Relaxed structures from a DFT study of these cases:
- Hf in place of one Si atom in the top plane of the Si-terminated NbSi2(10-12) surface
- Hf in place of one Si atom 0.4 Å below the Si-terminated NbSi2(10-12) surface
- Hf in place of one Si atom 1.9 Å below the Si-terminated NbSi2(10-12) surface
- Hf in place of one Si atom 4.1 Å below the Si-terminated NbSi2(10-12) surface

They can include metastable forms, forms that only their symmetry keeps from distorting, and reference structures, such as a clean host or a free molecule. Many lattices were held, and may come from another functional. Learned potentials proposed many of the starting structures, and made any amorphous part.

A slab (1 Hf, 24 Nb and 51 Si atoms), relaxed in rev-vdW-DF2 with the first 24 atoms held:
76
Lattice="9.6135 0 0 0 10.6258 0 0 0 23.9" pbc="T T F"
Si 1.15 6.619 5.537
Si 5.957 6.619 5.537
Si 3.553 10.208 5.5
Si 8.36 10.208 5.5
Si 2.403 2.51 5.987
Si 7.21 2.51 5.987
Si 3.657 5.579 6.362
Si 8.464 5.579 6.362
Nb 1.202 9.098 6.381
Nb 6.008 9.098 6.381
Nb 0 1.47 6.812
Nb 4.807 1.47 6.812
Nb 1.202 4.468 7.243
Nb 6.008 4.468 7.243
Si 3.657 7.987 7.262
Si 8.464 7.987 7.262
Si 2.403 0.43 7.637
Si 7.21 0.43 7.637
Si 3.553 3.358 8.124
Si 8.36 3.358 8.124
Si 1.15 6.947 8.087
Si 5.957 6.947 8.087
Si 0 9.874 8.573
Si 4.807 9.874 8.573
Si 1.255 2.302 8.928
Si 6.061 2.299 8.923
Nb 3.592 5.834 8.978
Nb 8.399 5.831 8.977
Nb 2.39 8.823 9.416
Nb 7.2 8.822 9.414
Nb 3.601 1.198 9.842
Nb 8.406 1.197 9.833
Si 1.239 4.715 9.826
Si 6.053 4.71 9.826
Si 4.797 7.8 10.219
Si 9.6 7.801 10.221
Si 1.135 0.088 10.733
Si 5.94 0.082 10.729
Si 3.559 3.693 10.683
Si 8.364 3.691 10.699
Si 2.376 6.622 11.156
Si 7.192 6.615 11.16
Nb 1.206 2.58 11.544
Nb 6.017 2.572 11.532
Si 3.648 9.695 11.566
Si 8.451 9.682 11.571
Nb 0 5.608 11.978
Nb 4.808 5.617 11.959
Si 8.477 1.456 12.426
Nb 1.169 8.567 12.42
Nb 5.975 8.563 12.429
Si 3.668 1.484 12.455
Si 2.386 4.542 12.773
Si 7.178 4.559 12.812
Si 3.546 7.478 13.255
Si 8.31 7.451 13.29
Si 1.19 0.401 13.351
Si 5.976 0.399 13.372
Si 4.809 3.404 13.696
Si 0.013 3.34 13.782
Nb 8.388 9.924 14.149
Nb 3.587 9.943 14.155
Si 1.16 6.478 14.322
Si 5.978 6.367 14.392
Nb 2.418 2.365 14.537
Nb 7.227 2.351 14.472
Nb 3.547 5.315 14.909
Nb 8.401 5.288 14.948
Si 6.001 8.91 15.041
Si 1.203 8.962 15.052
Si 0.069 1.34 15.314
Si 4.855 1.381 15.367
Si 1.148 4.379 15.711
Si 3.749 7.75 15.661
Si 8.712 7.721 15.685
Hf 5.743 4.007 16.076

A slab (1 Hf, 24 Nb and 51 Si atoms), relaxed in rev-vdW-DF2 with the first 24 atoms held:
76
Lattice="9.6135 0 0 0 10.6258 0 0 0 23.9" pbc="T T F"
Si 1.15 6.619 5.537
Si 5.957 6.619 5.537
Si 3.553 10.208 5.5
Si 8.36 10.208 5.5
Si 2.403 2.51 5.987
Si 7.21 2.51 5.987
Si 3.657 5.579 6.362
Si 8.464 5.579 6.362
Nb 1.202 9.098 6.381
Nb 6.008 9.098 6.381
Nb 0 1.47 6.812
Nb 4.807 1.47 6.812
Nb 1.202 4.468 7.243
Nb 6.008 4.468 7.243
Si 3.657 7.987 7.262
Si 8.464 7.987 7.262
Si 2.403 0.43 7.637
Si 7.21 0.43 7.637
Si 3.553 3.358 8.124
Si 8.36 3.358 8.124
Si 1.15 6.947 8.087
Si 5.957 6.947 8.087
Si 0 9.874 8.573
Si 4.807 9.874 8.573
Si 1.255 2.306 8.924
Si 6.06 2.304 8.926
Nb 3.596 5.835 8.977
Nb 8.4 5.837 8.975
Nb 2.389 8.824 9.414
Nb 7.2 8.821 9.416
Nb 3.602 1.196 9.826
Nb 8.411 1.201 9.838
Si 1.245 4.717 9.824
Si 6.047 4.719 9.825
Si 4.793 7.803 10.221
Si 9.611 7.802 10.237
Si 1.14 0.088 10.732
Si 5.94 0.087 10.726
Si 3.555 3.692 10.691
Si 8.356 3.69 10.686
Si 2.37 6.632 11.16
Si 7.193 6.617 11.157
Nb 1.202 2.583 11.531
Nb 6.015 2.584 11.543
Si 3.646 9.679 11.565
Si 8.461 9.685 11.566
Nb 0 5.592 11.971
Nb 4.804 5.608 11.979
Si 3.672 1.452 12.405
Si 8.465 1.47 12.45
Nb 5.984 8.56 12.412
Nb 1.175 8.583 12.457
Si 2.383 4.569 12.786
Si 7.2 4.563 12.791
Si 1.14 0.426 13.348
Si 5.958 0.39 13.34
Si 8.335 7.444 13.291
Si 3.513 7.47 13.289
Si 9.602 3.336 13.724
Si 4.805 3.347 13.777
Nb 8.341 9.934 14.134
Nb 3.556 9.944 14.155
Si 1.177 6.434 14.299
Si 5.996 6.478 14.303
Nb 2.448 2.368 14.448
Nb 7.18 2.361 14.481
Nb 3.597 5.302 14.944
Nb 8.42 5.256 14.965
Si 6.004 8.967 15.049
Si 1.144 9.232 15.139
Si 4.86 1.354 15.313
Hf 0.123 1.438 15.674
Si 1.191 4.302 15.717
Si 5.959 4.397 15.698
Si 3.909 7.737 15.676
Si 8.823 7.714 15.655

A slab (1 Hf, 24 Nb and 51 Si atoms), relaxed in rev-vdW-DF2 with the first 24 atoms held:
76
Lattice="9.6135 0 0 0 10.6258 0 0 0 23.9" pbc="T T F"
Si 1.15 6.619 5.537
Si 5.957 6.619 5.537
Si 3.553 10.208 5.5
Si 8.36 10.208 5.5
Si 2.403 2.51 5.987
Si 7.21 2.51 5.987
Si 3.657 5.579 6.362
Si 8.464 5.579 6.362
Nb 1.202 9.098 6.381
Nb 6.008 9.098 6.381
Nb 0 1.47 6.812
Nb 4.807 1.47 6.812
Nb 1.202 4.468 7.243
Nb 6.008 4.468 7.243
Si 3.657 7.987 7.262
Si 8.464 7.987 7.262
Si 2.403 0.43 7.637
Si 7.21 0.43 7.637
Si 3.553 3.358 8.124
Si 8.36 3.358 8.124
Si 1.15 6.947 8.087
Si 5.957 6.947 8.087
Si 0 9.874 8.573
Si 4.807 9.874 8.573
Si 1.256 2.309 8.935
Si 6.062 2.301 8.895
Nb 3.596 5.831 8.984
Nb 8.406 5.835 8.981
Nb 2.39 8.826 9.414
Nb 7.198 8.824 9.417
Nb 3.602 1.194 9.818
Nb 8.403 1.201 9.84
Si 1.247 4.721 9.835
Si 6.065 4.713 9.821
Si 4.806 7.806 10.246
Si 9.597 7.806 10.223
Si 1.122 0.095 10.72
Si 5.932 0.062 10.722
Si 3.583 3.669 10.744
Si 8.38 3.699 10.685
Si 2.37 6.621 11.157
Si 7.195 6.647 11.17
Nb 6.056 2.54 11.459
Nb 1.192 2.595 11.557
Si 3.64 9.69 11.563
Si 8.45 9.693 11.563
Nb 4.801 5.668 11.921
Nb 0.003 5.603 12.001
Si 3.596 1.456 12.402
Nb 1.166 8.566 12.412
Si 8.471 1.49 12.466
Nb 5.966 8.585 12.511
Si 7.205 4.542 12.78
Si 2.403 4.56 12.888
Si 1.157 0.389 13.321
Si 5.974 0.522 13.279
Si 3.481 7.455 13.314
Si 8.299 7.467 13.32
Si 0.004 3.358 13.797
Hf 4.84 3.444 13.796
Nb 8.38 9.937 14.135
Nb 3.549 9.954 14.122
Si 5.987 6.363 14.243
Si 1.183 6.491 14.329
Nb 2.378 2.284 14.562
Nb 7.296 2.346 14.651
Nb 8.407 5.317 14.971
Nb 3.582 5.432 15.119
Si 1.231 9.015 15.051
Si 6.007 9.516 15.196
Si 0.033 1.332 15.329
Si 4.875 1.227 15.426
Si 4.277 7.839 15.592
Si 1.152 4.387 15.712
Si 8.836 7.761 15.688
Si 6.086 4.552 15.93

A slab (1 Hf, 24 Nb and 51 Si atoms), relaxed in rev-vdW-DF2 with the first 24 atoms held:
76
Lattice="9.6135 0 0 0 10.6258 0 0 0 23.9" pbc="T T F"
Si 1.15 6.619 5.537
Si 5.957 6.619 5.537
Si 3.553 10.208 5.5
Si 8.36 10.208 5.5
Si 2.403 2.51 5.987
Si 7.21 2.51 5.987
Si 3.657 5.579 6.362
Si 8.464 5.579 6.362
Nb 1.202 9.098 6.381
Nb 6.008 9.098 6.381
Nb 0 1.47 6.812
Nb 4.807 1.47 6.812
Nb 1.202 4.468 7.243
Nb 6.008 4.468 7.243
Si 3.657 7.987 7.262
Si 8.464 7.987 7.262
Si 2.403 0.43 7.637
Si 7.21 0.43 7.637
Si 3.553 3.358 8.124
Si 8.36 3.358 8.124
Si 1.15 6.947 8.087
Si 5.957 6.947 8.087
Si 0 9.874 8.573
Si 4.807 9.874 8.573
Si 1.255 2.311 8.936
Si 6.058 2.31 8.94
Nb 3.594 5.829 8.972
Nb 8.394 5.825 8.966
Nb 7.165 8.807 9.311
Nb 2.399 8.833 9.408
Nb 3.602 1.198 9.845
Nb 8.401 1.26 9.843
Si 1.241 4.714 9.837
Si 6.053 4.729 9.832
Si 0.027 7.765 10.195
Si 4.794 7.803 10.22
Si 1.16 0.117 10.723
Si 5.948 0.077 10.721
Si 3.562 3.7 10.708
Si 8.361 3.734 10.723
Si 2.396 6.6 11.14
Si 7.211 6.698 11.152
Nb 1.218 2.606 11.567
Nb 6.018 2.603 11.567
Si 3.64 9.705 11.561
Hf 8.369 9.648 11.687
Nb 0.002 5.645 11.997
Nb 4.82 5.617 11.986
Nb 1.238 8.522 12.445
Si 3.68 1.485 12.456
Si 8.449 1.61 12.493
Nb 5.888 8.543 12.502
Si 2.394 4.566 12.809
Si 7.189 4.588 12.825
Si 3.511 7.451 13.306
Si 1.133 0.359 13.404
Si 6.063 0.394 13.38
Si 8.321 7.503 13.401
Si 0.001 3.376 13.818
Si 4.803 3.359 13.811
Nb 3.568 9.946 14.138
Si 1.186 6.486 14.343
Si 5.981 6.487 14.344
Nb 2.396 2.366 14.497
Nb 8.392 9.978 14.455
Nb 7.191 2.412 14.57
Nb 3.593 5.316 14.959
Nb 8.414 5.334 14.967
Si 1.26 8.943 15.106
Si 5.965 9.01 15.151
Si 4.86 1.322 15.301
Si 0.063 1.402 15.364
Si 1.188 4.41 15.714
Si 5.965 4.434 15.727
Si 3.914 7.765 15.702
Si 8.755 7.735 15.799
